Relaxed structures from a DFT study of one Rh atom on free-standing monolayer h-BN with a 21.8° tilt boundary of pentagons and heptagons, with N-N bonds

They can include metastable forms and reference structures, such as a clean host or a free molecule. Learned potentials proposed many of the starting structures, and made any amorphous part.

A slab (B48N48Rh, net moment 3 μB), relaxed in r2SCAN+rVV10:
97
Lattice="13.253 0 0 0 19.338 0 0 0 14" pbc="T T F"
N 2.936 -0.001 5.793
N 9.538 -0.001 5.879
N 11.777 0.715 6.023
B 3.788 1.105 5.991
B 10.404 1.107 6.012
B 3.787 18.233 6.002
B 10.403 18.229 6.01
N 11.778 18.621 6.022
N 5.162 0.715 6.07
N 5.162 18.623 6.077
B 1.569 0 6.213
B 8.152 -0.001 6.185
B 6.174 1.678 6.343
N 3.292 2.388 6.288
N 9.916 2.388 6.304
N 9.916 16.948 6.302
N 3.292 16.952 6.305
B 6.174 17.66 6.349
N 0.953 1.368 6.363
N 7.583 1.357 6.363
B 12.783 1.668 6.371
B 12.783 17.669 6.369
N 0.952 17.972 6.374
N 7.584 17.98 6.364
B 1.876 2.524 6.484
B 8.492 2.514 6.468
B 1.874 16.816 6.497
B 8.492 16.823 6.468
N 12.299 3.042 6.605
N 5.678 3.052 6.56
B 4.266 3.393 6.596
B 10.888 3.39 6.621
B 4.265 15.947 6.612
B 10.888 15.946 6.619
N 5.678 16.287 6.571
N 12.299 16.294 6.604
N 1.397 3.843 6.802
N 8.022 3.845 6.773
B 6.609 4.122 6.825
B 6.609 15.217 6.833
N 1.396 15.496 6.814
N 8.022 15.492 6.776
B 13.233 4.113 6.86
B 13.233 15.224 6.866
N 3.784 4.705 6.95
N 10.409 4.705 6.959
B 2.35 4.911 7.031
B 8.974 4.91 7.019
B 2.35 14.428 7.044
B 8.973 14.427 7.021
N 3.784 14.635 6.964
N 10.409 14.632 6.96
N 6.14 5.462 7.123
N 12.767 5.456 7.15
N 6.14 13.876 7.132
B 4.735 5.772 7.188
B 11.361 5.769 7.203
B 4.735 13.567 7.198
B 11.36 13.568 7.205
N 12.766 13.882 7.155
N 1.869 6.219 7.379
N 8.495 6.22 7.365
B 0.447 6.515 7.423
B 7.074 6.519 7.405
B 0.447 12.822 7.43
B 7.073 12.819 7.41
N 1.869 13.12 7.388
N 8.495 13.117 7.369
N 4.271 7.113 7.483
N 10.898 7.112 7.489
N 4.271 12.226 7.491
N 10.898 12.225 7.491
B 2.844 7.246 7.649
B 9.469 7.245 7.645
B 9.469 12.092 7.647
N 6.59 7.873 7.691
N 13.216 7.872 7.702
B 5.18 8.259 7.659
B 11.807 8.258 7.667
B 5.18 11.079 7.663
B 11.807 11.079 7.669
N 6.589 11.464 7.695
N 13.216 11.466 7.707
B 2.844 12.092 7.656
N 4.632 9.669 7.79
N 11.259 9.668 7.793
B 0.96 8.838 8.011
B 7.586 8.838 8.004
B 3.191 9.668 8.014
B 9.816 9.668 8.012
B 0.96 10.499 8.013
B 7.586 10.498 8.006
N 2.359 8.493 8.07
N 8.984 8.493 8.066
N 2.359 10.844 8.075
N 8.984 10.844 8.067
Rh 0.917 0.021 8.207

A slab (B48N48Rh, net moment 3 μB), relaxed in r2SCAN+rVV10:
97
Lattice="13.253 0 0 0 19.338 0 0 0 14" pbc="T T F"
Rh 0.324 1.032 5.168
N 2.928 0.006 6.507
N 9.57 0.005 6.632
B 10.438 1.117 6.647
N 11.842 0.704 6.671
B 3.785 1.102 6.747
B 3.787 18.234 6.682
B 1.495 19.329 6.743
N 5.165 0.716 6.818
N 5.167 18.624 6.776
B 8.172 0.012 6.913
N 9.949 2.409 6.908
B 10.424 18.252 6.91
N 7.603 1.372 7.031
N 3.304 16.941 6.956
N 11.795 18.63 6.952
B 6.185 1.683 7.053
B 12.825 1.726 7.069
N 3.308 2.388 7.064
B 8.517 2.53 7.108
B 6.182 17.668 7.071
B 12.824 17.654 7.142
N 0.971 17.953 7.061
N 7.595 17.999 7.128
N 0.986 1.364 7.204
B 1.88 16.811 7.155
N 9.93 16.982 7.218
B 1.893 2.529 7.263
N 5.696 3.057 7.281
N 12.314 3.075 7.339
B 10.909 3.415 7.288
B 4.277 15.944 7.285
N 5.693 16.29 7.276
B 8.501 16.844 7.293
B 4.283 3.395 7.351
N 8.046 3.858 7.434
N 12.317 16.296 7.403
B 6.63 4.129 7.522
N 1.412 15.485 7.492
B 10.906 15.964 7.469
N 1.413 3.849 7.586
B 0 4.132 7.622
N 10.426 4.722 7.639
N 3.8 14.629 7.639
B 0.001 15.219 7.606
B 6.621 15.223 7.567
N 8.033 15.506 7.561
N 3.802 4.706 7.708
B 8.992 4.927 7.694
B 2.365 14.422 7.725
B 2.368 4.914 7.804
N 6.16 5.467 7.835
B 8.987 14.441 7.814
N 10.423 14.644 7.77
N 12.784 5.471 7.903
B 4.754 5.774 7.928
B 11.378 5.782 7.923
B 4.749 13.566 7.897
N 6.155 13.879 7.852
N 12.782 13.879 7.903
B 11.377 13.574 7.981
N 1.887 6.223 8.149
N 8.512 6.231 8.062
B 7.091 6.526 8.113
N 1.886 13.115 8.09
N 8.508 13.125 8.136
B 0.466 6.525 8.188
N 4.289 7.115 8.23
N 10.914 7.122 8.215
N 4.287 12.225 8.197
B 0.465 12.82 8.157
B 7.087 12.825 8.153
N 10.912 12.23 8.258
B 2.863 7.25 8.411
B 9.485 7.254 8.361
N 6.607 7.878 8.409
B 5.197 8.263 8.392
B 11.824 8.265 8.415
B 5.196 11.082 8.387
B 11.823 11.083 8.423
N 6.604 11.468 8.432
N 13.234 11.466 8.447
B 2.861 12.092 8.367
B 9.483 12.098 8.412
N 13.234 7.879 8.467
N 4.649 9.672 8.522
N 11.274 9.673 8.544
B 7.6 8.842 8.732
B 7.599 10.502 8.747
N 2.38 8.498 8.832
N 8.998 8.495 8.796
B 0.98 8.844 8.774
B 3.21 9.674 8.757
B 9.831 9.672 8.757
B 0.98 10.504 8.76
N 2.378 10.849 8.807
N 8.997 10.846 8.819

A slab (B48N48Rh, net moment 3 μB), relaxed in r2SCAN+rVV10:
97
Lattice="13.253 0 0 0 19.338 0 0 0 14" pbc="T T F"
Rh 11.879 17.736 5.047
N 9.54 0.009 6.661
B 10.409 18.201 6.657
N 2.937 0.006 6.814
B 10.393 1.096 6.942
B 3.799 18.236 6.948
N 11.804 18.65 6.881
B 8.168 0.002 7.033
N 5.17 0.719 7.003
N 11.778 0.721 7.011
B 3.797 1.112 6.953
N 5.17 18.63 7.002
B 12.836 17.636 7.072
B 1.543 19.336 7.07
N 0.964 1.359 7.236
N 3.3 2.398 7.196
N 3.309 16.946 7.177
N 9.919 16.954 7.151
B 6.189 17.663 7.235
N 0.985 17.977 7.216
N 7.595 17.985 7.225
N 7.595 1.357 7.268
B 6.187 1.681 7.257
B 12.809 1.681 7.259
N 9.921 2.373 7.268
B 1.875 2.52 7.349
B 1.884 16.817 7.31
B 8.506 16.83 7.343
B 8.496 2.512 7.395
B 10.889 15.945 7.443
N 5.693 16.288 7.443
N 12.31 16.267 7.354
N 12.313 3.045 7.499
N 5.688 3.056 7.466
B 4.276 3.403 7.491
B 10.897 3.382 7.55
B 4.282 15.939 7.463
B 13.246 15.2 7.627
N 1.406 15.479 7.576
N 1.404 3.849 7.657
N 8.029 3.845 7.688
B 6.618 4.126 7.728
B 13.245 4.122 7.736
B 6.624 15.22 7.712
N 8.034 15.501 7.672
N 3.793 4.716 7.825
B 2.36 14.418 7.835
N 3.797 14.623 7.783
N 10.419 14.637 7.822
N 10.419 4.7 7.873
B 2.358 4.917 7.897
B 8.983 4.909 7.931
N 12.776 13.866 7.947
B 8.984 14.435 7.906
N 6.149 5.469 8.015
N 12.776 5.462 8.03
B 4.747 13.562 8.041
B 11.369 13.567 8.043
N 6.152 13.878 8.001
B 4.744 5.78 8.07
B 11.37 5.771 8.097
B 0.458 12.813 8.239
N 1.879 13.11 8.19
N 1.878 6.225 8.251
N 8.505 6.222 8.266
B 0.457 6.522 8.299
B 7.084 6.524 8.299
N 4.282 12.222 8.334
B 7.085 12.823 8.29
N 8.506 13.123 8.254
N 4.28 7.12 8.363
N 10.907 7.114 8.377
N 10.907 12.228 8.351
B 9.479 7.249 8.537
B 2.853 7.252 8.528
B 5.19 8.265 8.542
B 11.816 8.262 8.545
B 5.192 11.081 8.53
B 11.816 11.081 8.525
N 13.226 11.464 8.546
B 2.853 12.09 8.488
B 9.48 12.097 8.524
N 6.6 7.879 8.58
N 13.226 7.877 8.58
N 6.601 11.468 8.574
N 4.642 9.673 8.665
N 11.268 9.672 8.665
B 0.969 8.843 8.889
B 7.596 8.844 8.892
B 3.2 9.674 8.886
B 9.827 9.674 8.892
B 0.969 10.503 8.871
B 7.597 10.504 8.89
N 2.368 10.849 8.929
N 8.996 10.85 8.949
N 2.368 8.498 8.953
N 8.995 8.498 8.953

A slab (B48N48Rh, net moment 3 μB), relaxed in r2SCAN+rVV10:
97
Lattice="13.253 0 0 0 19.338 0 0 0 14" pbc="T T F"
Rh 0.305 18.346 5.161
N 2.918 0.018 6.51
N 9.561 0.017 6.64
B 10.428 18.242 6.641
B 1.485 0.03 6.747
B 3.777 1.125 6.7
B 3.775 18.256 6.735
N 11.831 18.656 6.671
N 5.157 0.734 6.789
N 5.155 18.642 6.812
B 8.162 0.008 6.919
B 10.414 1.104 6.934
N 9.939 16.948 6.886
N 11.785 0.725 6.972
N 3.294 2.414 6.989
N 3.298 16.966 7.035
B 6.175 17.673 7.038
N 7.593 17.984 7.021
N 0.961 1.402 7.084
N 7.585 1.356 7.148
B 6.172 1.687 7.093
B 8.507 16.825 7.086
B 12.815 17.629 7.053
B 12.814 1.7 7.17
B 1.87 2.542 7.189
B 1.884 16.824 7.235
N 0.976 17.989 7.19
N 9.92 2.37 7.256
B 8.491 2.509 7.326
N 5.683 3.063 7.311
B 4.267 3.41 7.323
B 10.899 15.938 7.257
B 4.273 15.957 7.316
N 5.686 16.297 7.252
N 12.304 16.278 7.311
N 12.307 3.056 7.443
N 8.035 15.495 7.402
B 10.896 3.388 7.512
N 1.402 3.866 7.535
B 6.62 15.223 7.49
N 1.403 15.502 7.546
N 8.023 3.845 7.602
B 6.611 4.129 7.607
B 13.244 4.133 7.65
N 10.416 14.629 7.602
B 13.243 15.219 7.586
N 3.79 4.723 7.683
B 8.981 14.425 7.658
N 3.792 14.644 7.667
N 10.414 4.707 7.815
B 2.355 4.929 7.769
N 6.15 13.884 7.799
B 2.358 14.436 7.763
B 8.977 4.91 7.857
N 6.145 5.473 7.893
N 12.773 5.471 7.947
B 4.739 5.786 7.937
B 4.744 13.577 7.892
B 11.367 13.57 7.888
N 12.774 13.879 7.864
B 11.367 5.778 8.022
N 8.502 13.121 8.026
N 1.877 6.236 8.134
B 7.081 12.826 8.081
N 1.877 13.128 8.108
N 8.498 6.227 8.177
B 0.455 6.532 8.197
B 7.077 6.528 8.19
N 4.277 7.128 8.23
N 4.279 12.238 8.201
N 10.904 12.231 8.186
B 0.456 12.827 8.152
N 10.902 7.123 8.291
B 9.475 12.101 8.331
B 2.851 7.262 8.402
B 9.473 7.257 8.444
B 5.186 8.273 8.407
B 11.813 8.272 8.443
B 5.187 11.092 8.376
B 11.813 11.09 8.398
N 6.597 11.476 8.388
N 13.224 11.475 8.443
B 2.853 12.104 8.379
N 6.594 7.887 8.457
N 13.224 7.889 8.474
N 4.639 9.684 8.524
N 11.264 9.683 8.545
B 7.59 10.516 8.721
N 2.369 8.509 8.831
N 8.987 8.513 8.839
B 0.97 8.855 8.775
B 7.589 8.857 8.76
B 3.2 9.684 8.759
B 9.82 9.686 8.758
B 0.97 10.514 8.762
N 2.369 10.86 8.813
N 8.988 10.863 8.777

A slab (B48N48Rh, net moment 3 μB), relaxed in r2SCAN+rVV10:
97
Lattice="13.253 0 0 0 19.338 0 0 0 14" pbc="T T F"
B 12.784 17.519 5.894
N 11.835 18.566 5.856
N 12.324 16.13 5.959
N 9.919 16.948 5.986
B 10.883 15.871 6.06
N 2.903 0.026 6.186
B 1.877 16.777 6.247
N 3.301 16.945 6.211
N 0.937 17.931 6.212
B 10.479 18.249 6.185
B 3.782 18.258 6.176
B 0.002 15.092 6.292
N 1.409 15.418 6.346
B 8.513 16.809 6.262
N 5.158 18.643 6.276
B 1.484 0.015 6.359
N 5.162 0.726 6.389
B 3.781 1.116 6.378
N 10.413 14.552 6.4
N 8.035 15.455 6.426
B 4.286 15.924 6.39
N 5.696 16.28 6.394
B 6.199 17.671 6.353
N 7.618 17.98 6.399
B 6.626 15.19 6.543
N 3.284 2.395 6.628
N 12.781 13.774 6.624
B 2.368 14.368 6.628
B 8.982 14.372 6.582
N 3.802 14.589 6.611
N 0.916 1.36 6.7
B 6.2 1.663 6.683
B 11.366 13.497 6.705
B 8.236 19.312 6.66
N 7.615 1.324 6.803
B 1.849 2.523 6.751
N 6.154 13.846 6.814
N 9.666 19.267 6.807
N 5.693 3.044 6.866
B 4.276 3.4 6.874
B 4.752 13.534 6.885
B 8.518 2.479 6.996
N 12.311 3.106 7.016
N 1.401 3.876 6.997
B 0.462 12.766 7.041
N 1.883 13.07 7
N 8.507 13.083 6.998
B 12.796 1.736 7.114
N 9.941 2.326 7.146
B 10.896 3.397 7.134
N 8.037 3.844 7.08
B 6.624 4.127 7.079
B 13.247 4.18 7.065
N 3.798 4.73 7.143
N 10.905 12.198 7.142
B 7.088 12.8 7.115
B 10.486 1.024 7.244
N 10.414 4.741 7.209
B 2.361 4.942 7.191
N 12.777 5.53 7.25
N 4.285 12.212 7.237
B 8.979 4.933 7.26
N 6.154 5.485 7.299
B 4.749 5.8 7.341
B 11.368 5.821 7.328
B 2.857 12.087 7.399
B 9.482 12.086 7.353
N 1.883 6.267 7.485
N 8.502 6.262 7.514
B 0.463 6.579 7.502
B 7.083 6.555 7.542
B 5.194 11.09 7.511
B 11.816 11.085 7.453
N 6.604 11.475 7.508
N 13.229 11.461 7.474
N 4.284 7.151 7.582
N 10.903 7.168 7.556
N 11.846 0.862 7.727
B 2.857 7.294 7.745
B 9.478 7.298 7.742
N 13.23 7.935 7.746
B 5.193 8.298 7.708
B 11.818 8.309 7.677
N 11.264 9.71 7.721
N 6.601 7.92 7.772
N 4.641 9.706 7.756
Rh 12.396 18.372 7.827
B 0.972 10.547 7.919
B 7.601 10.549 7.915
N 9 10.902 7.935
B 0.974 8.899 8.049
B 7.598 8.897 8.047
B 3.203 9.721 7.997
B 9.828 9.724 7.969
N 2.37 10.899 7.96
N 2.373 8.552 8.144
N 8.998 8.557 8.133

A slab (B48N48Rh, net moment 3 μB), relaxed in r2SCAN+rVV10:
97
Lattice="13.253 0 0 0 19.338 0 0 0 14" pbc="T T F"
B 12.686 17.042 5.328
N 11.809 18.194 5.324
N 0.821 17.418 5.464
N 12.198 15.746 5.694
B 1.832 16.532 5.946
B 10.473 18.129 5.891
N 9.883 16.821 6.007
B 10.801 15.672 6.089
N 2.841 0.095 6.209
B 13.204 14.848 6.221
N 1.38 15.178 6.226
N 3.232 16.896 6.196
B 3.679 18.25 6.233
B 1.457 0.417 6.272
B 3.773 1.181 6.42
N 0.992 1.753 6.427
B 8.487 16.763 6.41
N 5.081 18.633 6.41
N 9.725 19.277 6.391
N 5.134 0.734 6.515
B 4.23 15.904 6.541
B 6.152 17.665 6.506
N 7.599 17.968 6.477
B 8.271 19.309 6.544
N 3.347 2.517 6.602
B 1.94 2.807 6.639
N 5.649 16.273 6.623
N 10.353 14.464 6.715
B 10.574 1.042 6.775
N 7.651 1.33 6.801
B 6.214 1.666 6.782
B 12.846 1.977 6.778
B 2.34 14.253 6.774
N 3.768 14.556 6.825
N 8.002 15.444 6.764
Rh 13.093 18.633 6.752
N 12.337 3.294 6.939
N 12.742 13.643 6.855
B 6.586 15.195 6.882
N 11.987 0.879 7.013
N 10.001 2.349 6.976
B 8.561 2.495 7.015
N 5.735 3.068 7.027
B 4.332 3.477 6.992
N 1.45 4.094 7.003
B 8.938 14.352 6.996
B 10.914 3.469 7.135
B 0.03 4.347 7.135
B 11.325 13.427 7.056
B 4.721 13.539 7.236
N 6.124 13.863 7.234
N 8.077 3.848 7.303
B 6.663 4.139 7.327
N 1.862 13.014 7.325
N 3.84 4.797 7.354
B 2.411 5.079 7.392
B 0.439 12.709 7.394
N 10.431 4.777 7.463
N 12.798 5.63 7.537
N 8.475 13.103 7.53
B 9 4.947 7.563
N 6.186 5.493 7.632
N 4.268 12.221 7.642
N 10.875 12.189 7.642
B 7.056 12.828 7.612
B 4.785 5.837 7.671
B 11.38 5.864 7.672
B 2.842 12.083 7.815
N 1.913 6.343 7.855
N 8.52 6.259 7.923
B 0.486 6.647 7.896
B 7.103 6.558 7.937
B 9.454 12.1 7.887
N 4.307 7.174 7.999
N 10.91 7.181 8.018
B 5.181 11.113 7.97
B 11.799 11.085 7.964
N 6.585 11.499 8.013
N 13.216 11.452 7.963
B 5.208 8.317 8.149
B 2.885 7.338 8.197
B 9.483 7.301 8.198
N 6.614 7.922 8.198
B 11.82 8.327 8.181
N 4.644 9.725 8.226
N 11.251 9.717 8.248
N 13.241 7.969 8.255
B 7.58 10.562 8.422
B 7.595 8.899 8.514
B 3.212 9.747 8.505
B 9.812 9.731 8.487
B 0.972 10.568 8.452
N 2.373 10.925 8.462
N 8.979 10.912 8.472
N 8.992 8.553 8.614
B 0.989 8.919 8.598
N 2.395 8.57 8.676

A slab (B48N48Rh, net moment 3 μB), relaxed in r2SCAN+rVV10:
97
Lattice="13.253 0 0 0 19.338 0 0 0 14" pbc="T T F"
Rh 12.41 0.009 4.893
N 11.79 1.262 6.181
N 11.79 18.085 6.172
N 9.613 0.003 6.606
B 10.438 1.197 6.665
B 10.438 18.146 6.655
N 2.907 0.002 6.857
B 1.479 0.001 6.988
B 3.78 1.106 7.017
B 12.775 1.874 7.002
B 12.776 17.466 6.987
B 3.78 18.234 7.009
B 8.236 0.001 7.082
N 5.159 0.715 7.079
N 0.916 1.398 7.118
N 0.916 17.941 7.108
N 5.159 18.625 7.074
N 7.62 1.336 7.335
B 6.198 1.659 7.345
N 3.29 2.395 7.268
N 3.29 16.943 7.251
N 9.94 16.988 7.334
B 6.198 17.68 7.334
N 7.62 18.002 7.325
N 9.94 2.35 7.354
B 1.857 2.528 7.381
B 1.857 16.81 7.365
B 8.521 2.483 7.534
B 8.521 16.854 7.516
N 5.695 3.032 7.589
N 12.309 3.096 7.644
B 4.277 3.385 7.605
B 4.277 15.952 7.585
N 12.309 16.241 7.622
N 5.695 16.305 7.57
B 10.89 3.38 7.701
B 10.89 15.956 7.677
N 1.403 3.849 7.773
N 1.403 15.487 7.751
N 8.04 3.805 7.892
B 6.626 4.094 7.896
B 13.25 4.134 7.93
N 3.798 14.638 7.937
B 6.626 15.242 7.875
B 13.249 15.202 7.907
N 8.04 15.53 7.869
N 3.798 4.698 7.959
B 2.361 4.905 8.044
B 2.361 14.431 8.021
N 10.414 4.675 8.11
B 8.981 14.457 8.133
N 10.415 14.66 8.085
B 8.981 4.879 8.157
N 6.155 5.44 8.184
B 4.75 5.76 8.218
B 4.75 13.576 8.197
N 6.156 13.896 8.162
N 12.779 5.454 8.284
B 11.369 5.748 8.346
B 11.369 13.588 8.322
N 12.779 13.883 8.26
N 1.884 6.209 8.43
N 1.884 13.127 8.409
N 8.503 6.197 8.48
B 0.463 6.514 8.516
B 7.084 6.501 8.478
N 4.286 7.105 8.505
N 4.286 12.232 8.489
B 0.463 12.823 8.496
B 7.084 12.836 8.459
N 8.503 13.14 8.458
N 10.907 7.097 8.612
N 10.907 12.24 8.594
B 2.86 7.24 8.681
B 9.476 7.232 8.741
N 6.6 7.864 8.727
B 5.194 8.254 8.679
B 5.193 11.084 8.669
N 6.6 11.474 8.715
B 2.86 12.098 8.665
B 9.476 12.106 8.724
N 13.23 7.871 8.788
B 11.817 8.252 8.763
N 4.649 9.67 8.795
B 11.817 11.086 8.753
N 13.23 11.467 8.775
N 11.269 9.669 8.869
B 7.591 8.839 9.026
B 3.21 9.67 9.025
B 7.591 10.501 9.019
N 2.379 8.493 9.096
N 8.987 8.495 9.107
B 0.98 8.84 9.063
B 9.822 9.67 9.06
B 0.98 10.5 9.056
N 2.379 10.847 9.087
N 8.988 10.845 9.098

A slab (B48N48Rh, net moment 3 μB), relaxed in r2SCAN+rVV10:
97
Lattice="13.253 0 0 0 19.338 0 0 0 14" pbc="T T F"
B 12.779 17.404 5.625
N 12.311 16.053 5.735
N 0.994 17.756 5.676
B 1.947 16.644 5.847
N 11.889 18.484 5.816
N 3.354 16.941 5.896
B 0.013 15.023 6.042
N 1.444 15.32 6.007
B 10.885 15.864 6.011
B 3.818 18.285 6.002
B 1.562 19.06 5.989
N 2.909 0.072 6.051
N 9.956 16.984 6.051
B 4.325 15.926 6.219
B 10.512 18.301 6.192
B 8.543 16.849 6.341
N 5.156 18.678 6.322
B 2.399 14.31 6.404
N 3.828 14.584 6.443
N 10.417 14.556 6.383
N 5.722 16.308 6.355
B 6.216 17.707 6.403
N 12.789 13.738 6.476
B 6.65 15.219 6.548
N 8.059 15.494 6.476
N 7.64 18.018 6.504
B 8.994 14.396 6.609
N 5.105 0.729 6.687
B 3.701 1.109 6.701
B 11.373 13.489 6.654
B 8.263 0.013 6.781
N 9.717 0.007 6.782
N 1.9 13.042 6.844
B 4.771 13.544 6.811
N 6.17 13.874 6.801
B 0.473 12.744 6.923
B 6.165 1.644 7.048
N 8.513 13.109 7.021
N 7.603 1.321 7.096
B 7.095 12.827 7.129
Rh 13.214 19.108 7.1
N 4.299 12.225 7.185
N 10.91 12.212 7.157
N 3.216 2.296 7.3
B 2.87 12.091 7.317
N 5.653 3.004 7.354
N 13.234 11.472 7.446
B 9.486 12.111 7.378
B 10.495 0.999 7.492
B 8.498 2.463 7.452
B 4.224 3.327 7.484
B 6.59 4.099 7.549
B 5.198 11.112 7.537
B 11.817 11.101 7.5
N 6.604 11.508 7.533
N 8.007 3.824 7.576
N 9.906 2.288 7.715
B 1.809 2.468 7.723
N 6.126 5.468 7.725
N 3.771 4.678 7.77
B 8.942 4.924 7.785
B 4.721 5.775 7.813
N 1.384 3.85 7.942
N 10.369 4.732 7.903
B 2.342 4.922 7.918
N 8.472 6.273 7.905
B 7.055 6.561 7.882
N 4.268 7.154 7.948
B 5.177 8.315 7.931
N 4.642 9.736 7.86
N 11.261 9.743 7.867
B 0.979 10.59 7.944
N 2.376 10.938 7.936
N 11.802 0.756 8.018
N 0.856 1.423 7.987
B 10.833 3.382 7.956
N 12.756 5.538 8.033
B 11.342 5.815 7.977
N 10.887 7.184 7.974
N 6.583 7.944 7.994
B 11.807 8.336 7.986
B 7.595 10.589 7.958
N 8.995 10.938 7.968
B 13.228 4.183 8.063
N 1.871 6.277 8.069
B 0.451 6.602 8.085
B 2.849 7.326 8.143
B 9.453 7.322 8.065
N 13.219 7.98 8.119
B 3.205 9.771 8.095
B 9.818 9.766 8.079
B 12.73 1.827 8.162
N 12.244 3.159 8.155
B 7.579 8.945 8.176
N 8.974 8.617 8.294
B 0.974 8.969 8.261
N 2.373 8.629 8.375

A slab (B48N48Rh, net moment 3 μB), relaxed in r2SCAN+rVV10:
97
Lattice="13.253 0 0 0 19.338 0 0 0 14" pbc="T T F"
N 2.941 19.309 5.788
B 3.801 1.086 5.892
N 9.562 19.312 5.875
N 5.172 0.693 5.959
B 10.407 1.091 6.009
B 3.801 18.207 5.955
B 10.419 18.209 6.044
N 5.173 18.601 5.994
N 3.313 2.384 6.098
N 9.914 2.4 6.064
N 11.788 18.603 6.141
B 1.552 19.318 6.077
B 8.16 19.318 6.085
N 11.783 0.685 6.171
N 1.001 1.34 6.199
N 7.593 1.345 6.194
B 6.186 1.668 6.182
N 3.306 16.924 6.224
B 6.187 17.633 6.244
B 1.892 2.507 6.271
B 8.5 2.515 6.258
N 9.931 16.92 6.255
B 12.82 17.637 6.326
N 0.975 17.961 6.288
N 7.596 17.954 6.254
B 12.851 1.651 6.36
N 5.694 3.047 6.368
N 12.327 3.056 6.42
B 4.284 3.394 6.393
B 1.882 16.8 6.387
B 8.503 16.794 6.376
B 10.888 3.372 6.509
B 4.28 15.915 6.505
B 10.908 15.915 6.539
N 5.693 16.259 6.462
N 12.322 16.263 6.514
N 1.418 3.842 6.581
N 8.033 3.845 6.583
B 6.624 4.119 6.636
B 0.013 4.128 6.686
N 3.802 4.707 6.737
B 6.623 15.185 6.716
N 1.412 15.467 6.687
N 8.035 15.461 6.663
N 10.419 4.7 6.822
B 2.369 4.908 6.825
N 3.8 14.601 6.842
B 0.001 15.188 6.751
B 8.985 4.904 6.861
N 6.155 5.458 6.945
B 2.364 14.399 6.92
B 8.989 14.396 6.912
N 10.427 14.599 6.854
N 12.784 5.455 6.994
B 4.751 5.768 7.003
N 6.155 13.845 7.012
N 12.783 13.847 7.038
B 11.372 5.758 7.065
B 4.75 13.536 7.078
B 11.378 13.535 7.096
N 1.887 6.21 7.207
N 8.507 6.21 7.224
B 0.466 6.509 7.274
B 7.087 6.508 7.255
N 4.286 7.102 7.324
B 0.464 12.791 7.319
B 7.089 12.79 7.298
N 1.885 13.091 7.272
N 8.51 13.088 7.261
N 10.912 7.097 7.37
N 4.286 12.197 7.376
N 10.913 12.195 7.389
B 2.86 7.231 7.499
B 9.482 7.227 7.527
B 5.195 8.242 7.525
B 2.86 12.065 7.548
B 9.484 12.064 7.548
N 6.604 7.857 7.563
N 13.233 7.856 7.583
B 11.821 8.238 7.557
B 5.196 11.053 7.55
B 11.823 11.052 7.571
N 6.605 11.437 7.587
N 13.233 11.437 7.609
N 4.646 9.647 7.674
N 11.272 9.645 7.698
B 0.978 8.815 7.909
B 7.599 8.815 7.902
B 3.207 9.644 7.908
B 9.83 9.644 7.921
B 0.978 10.474 7.923
B 7.6 10.474 7.911
N 2.377 8.467 7.958
N 8.997 8.468 7.97
N 2.376 10.82 7.981
N 8.998 10.82 7.98
Rh 11.81 1.918 8.212

A slab (B48N48Rh, net moment 3 μB), relaxed in r2SCAN+rVV10:
97
Lattice="13.253 0 0 0 19.338 0 0 0 14" pbc="T T F"
N 2.938 0.037 5.78
N 9.559 0.035 5.862
B 3.797 1.14 5.942
B 3.797 18.261 5.887
N 5.17 0.746 5.982
B 10.416 1.138 6.026
B 10.405 18.257 6.005
N 5.169 18.654 5.952
B 1.549 0.029 6.069
B 8.157 0.029 6.074
N 11.785 0.744 6.129
N 9.911 16.949 6.072
N 3.31 16.963 6.098
N 7.593 1.394 6.237
B 6.184 1.714 6.227
N 3.303 2.424 6.205
N 9.928 2.428 6.233
B 6.183 17.68 6.179
N 0.997 18.008 6.197
N 7.59 18.002 6.19
N 11.779 18.663 6.166
N 0.972 1.387 6.273
B 12.817 1.711 6.308
B 1.888 16.841 6.271
B 8.496 16.833 6.26
B 1.879 2.548 6.367
B 8.5 2.553 6.355
N 5.689 3.089 6.442
B 4.28 15.954 6.394
N 5.691 16.301 6.369
N 12.323 16.293 6.427
B 12.848 17.699 6.362
N 12.319 3.086 6.491
B 4.277 3.433 6.485
B 10.905 3.434 6.515
B 10.886 15.976 6.513
N 8.032 3.888 6.64
B 6.621 15.228 6.636
N 1.414 15.506 6.582
N 8.029 15.503 6.584
N 1.409 3.881 6.665
B 6.619 4.163 6.695
B 13.251 4.161 6.727
N 3.798 14.641 6.738
B 0.009 15.22 6.688
N 3.796 4.747 6.821
N 10.423 4.75 6.829
B 2.365 14.44 6.825
N 10.416 14.648 6.822
B 2.361 4.949 6.899
B 8.986 4.952 6.888
N 6.152 13.89 6.944
B 8.982 14.444 6.86
N 6.152 5.503 6.991
N 12.78 5.502 7.014
B 4.747 13.58 7.001
N 12.78 13.892 6.991
B 4.746 5.812 7.058
B 11.374 5.814 7.072
B 11.369 13.589 7.062
N 8.507 6.26 7.239
N 1.883 13.137 7.204
N 8.504 13.137 7.22
N 1.882 6.257 7.252
B 0.461 6.557 7.298
B 7.086 6.557 7.279
N 4.283 12.245 7.32
B 0.462 12.838 7.269
B 7.084 12.839 7.252
N 4.283 7.15 7.359
N 10.91 7.152 7.368
N 10.908 12.25 7.363
B 2.856 7.282 7.531
B 9.481 7.283 7.529
B 5.192 8.294 7.537
B 5.192 11.105 7.519
B 11.818 11.108 7.546
B 2.857 12.116 7.495
B 9.479 12.119 7.52
N 6.602 7.909 7.572
N 13.229 7.909 7.59
B 11.819 8.295 7.553
N 6.601 11.489 7.557
N 13.23 11.49 7.574
N 4.643 9.7 7.664
N 11.269 9.701 7.684
B 0.974 8.871 7.909
B 7.597 8.871 7.898
B 3.204 9.701 7.898
B 9.827 9.702 7.908
B 0.975 10.531 7.899
B 7.596 10.531 7.893
N 2.373 8.525 7.968
N 8.995 8.525 7.965
N 2.373 10.878 7.951
N 8.994 10.877 7.96
Rh 11.814 17.431 8.22
